Relaxed structures from a DFT study of B at the Σ5 (210)[001] symmetric tilt grain boundary in fcc Cu

They can include metastable forms and reference structures, such as a clean host or a free molecule. Learned potentials proposed many of the starting structures, and made any amorphous part.

A slab (BCu179), relaxed in r2SCAN with the first 30 atoms held:
180
Lattice="10.727 0 0 3.5757 7.9954 0 0 0 36.25" pbc="T T F"
Cu 2.678 0.809 16.051
Cu 6.254 0.809 16.051
Cu 9.829 0.809 16.051
Cu 4.466 4.806 16.051
Cu 8.042 4.806 16.051
Cu 11.617 4.806 16.051
Cu 4.466 2.399 16.594
Cu 8.042 2.399 16.594
Cu 11.617 2.399 16.594
Cu 6.254 6.396 16.594
Cu 9.829 6.396 16.594
Cu 13.405 6.396 16.594
Cu 2.678 3.949 17.728
Cu 6.254 3.949 17.728
Cu 9.829 3.949 17.728
Cu 4.466 7.947 17.728
Cu 8.042 7.947 17.728
Cu 11.617 7.947 17.728
Cu 4.466 2.401 18.861
Cu 8.042 2.401 18.861
Cu 11.617 2.401 18.861
Cu 6.254 6.399 18.861
Cu 9.829 6.399 18.861
Cu 13.405 6.399 18.861
Cu 2.678 0.811 19.405
Cu 6.254 0.811 19.405
Cu 9.829 0.811 19.405
Cu 4.466 4.809 19.405
Cu 8.042 4.809 19.405
Cu 11.617 4.809 19.405
Cu 0.887 1.621 6.489
Cu 4.463 1.621 6.491
Cu 8.039 1.621 6.489
Cu 2.675 5.619 6.49
Cu 6.251 5.618 6.49
Cu 9.827 5.618 6.488
Cu 2.674 3.202 7.164
Cu 6.252 3.203 7.163
Cu 9.826 3.202 7.163
Cu 4.463 7.2 7.163
Cu 8.039 7.2 7.162
Cu 11.614 7.2 7.163
Cu 2.675 0.787 7.912
Cu 6.251 0.787 7.912
Cu 9.826 0.787 7.911
Cu 4.463 4.785 7.913
Cu 8.039 4.785 7.911
Cu 11.614 4.784 7.912
Cu 4.463 2.421 8.767
Cu 8.039 2.421 8.767
Cu 11.614 2.421 8.767
Cu 6.251 6.419 8.766
Cu 9.827 6.418 8.765
Cu 13.402 6.418 8.767
Cu 0.888 0.016 9.56
Cu 4.464 0.017 9.559
Cu 8.039 0.016 9.56
Cu 2.675 4.014 9.56
Cu 6.252 4.014 9.56
Cu 9.827 4.014 9.56
Cu 2.676 1.606 10.35
Cu 9.828 1.606 10.349
Cu 8.041 5.604 10.35
Cu 11.615 5.603 10.35
Cu 6.253 1.606 10.35
Cu 4.465 5.603 10.351
Cu 4.465 3.205 11.157
Cu 8.041 3.205 11.158
Cu 11.616 3.205 11.158
Cu 6.253 7.203 11.157
Cu 9.828 7.203 11.156
Cu 13.404 7.203 11.157
Cu 0.889 0.811 11.952
Cu 4.465 0.811 11.951
Cu 8.041 0.811 11.952
Cu 2.677 4.809 11.952
Cu 6.253 4.809 11.953
Cu 9.828 4.808 11.953
Cu 2.677 2.417 12.756
Cu 6.253 2.416 12.756
Cu 9.828 2.416 12.755
Cu 4.465 6.414 12.757
Cu 8.041 6.414 12.757
Cu 11.616 6.414 12.756
Cu 2.677 0.017 13.563
Cu 6.253 0.017 13.563
Cu 9.828 0.017 13.564
Cu 4.465 4.014 13.563
Cu 8.041 4.015 13.565
Cu 11.616 4.015 13.564
Cu 0.889 1.601 14.327
Cu 4.465 1.602 14.325
Cu 8.041 1.601 14.327
Cu 2.677 5.599 14.327
Cu 6.253 5.599 14.327
Cu 9.829 5.599 14.328
Cu 2.678 3.241 15.161
Cu 6.254 3.241 15.162
Cu 9.83 3.24 15.16
Cu 4.466 7.238 15.163
Cu 8.042 7.239 15.163
Cu 11.617 7.239 15.162
Cu 2.677 3.239 20.293
Cu 6.256 3.239 20.295
Cu 9.829 3.244 20.292
Cu 4.466 7.238 20.292
Cu 8.04 7.239 20.293
Cu 11.619 7.24 20.289
Cu 0.886 1.602 21.134
Cu 4.464 1.602 21.132
Cu 8.046 1.603 21.134
Cu 2.679 5.596 21.128
Cu 6.251 5.596 21.131
Cu 9.83 5.601 21.131
Cu 2.67 0.019 21.882
Cu 6.256 0.023 21.878
Cu 9.832 0.017 21.886
Cu 4.463 4.008 21.887
Cu 8.041 4.015 21.898
Cu 11.618 4.014 21.892
Cu 2.67 2.414 22.707
Cu 6.257 2.414 22.708
Cu 9.831 2.419 22.706
Cu 4.459 6.409 22.7
Cu 8.035 6.42 22.693
Cu 11.626 6.419 22.692
Cu 0.881 0.809 23.516
Cu 4.456 0.814 23.5
Cu 8.055 0.811 23.511
Cu 2.679 4.804 23.505
Cu 6.243 4.801 23.507
Cu 9.834 4.815 23.498
Cu 4.458 3.202 24.299
Cu 8.047 3.204 24.313
Cu 11.614 3.211 24.314
Cu 6.232 7.207 24.282
Cu 9.836 7.223 24.263
Cu 13.414 7.21 24.303
Cu 2.654 1.607 25.111
Cu 6.262 1.605 25.107
Cu 9.837 1.614 25.128
Cu 4.457 5.597 25.112
Cu 8.033 5.609 25.062
Cu 11.628 5.622 25.08
Cu 0.882 0.006 25.939
Cu 4.45 0.007 25.862
Cu 8.058 0.018 25.914
Cu 2.669 3.998 25.911
Cu 6.253 3.983 25.903
Cu 9.833 4.004 25.894
Cu 9.826 6.424 26.622
Cu 4.453 2.405 26.694
Cu 8.067 2.421 26.749
Cu 6.236 6.398 26.673
Cu 13.421 6.422 26.717
Cu 11.592 2.427 26.759
Cu 8.051 4.836 27.408
Cu 11.604 4.848 27.429
Cu 2.68 0.79 27.489
Cu 6.226 0.805 27.473
Cu 9.84 0.839 27.522
Cu 4.466 4.776 27.489
Cu 8.034 7.19 28.241
Cu 11.582 7.147 28.323
Cu 2.615 3.176 28.364
Cu 6.299 3.164 28.359
Cu 4.509 7.036 28.428
Cu 9.791 5.683 29.006
Cu 1.002 1.4 29.145
Cu 7.932 1.427 29.127
Cu 4.436 1.636 29.075
Cu 2.575 5.533 29.079
Cu 6.404 5.502 29.08
B 9.828 2.055 29.436
Cu 8.572 3.669 29.413
Cu 11.062 3.664 29.405
Cu 4.469 4.056 29.736
Cu 6.382 7.898 29.791
Cu 9.689 7.992 29.789
Cu 13.395 7.962 29.772
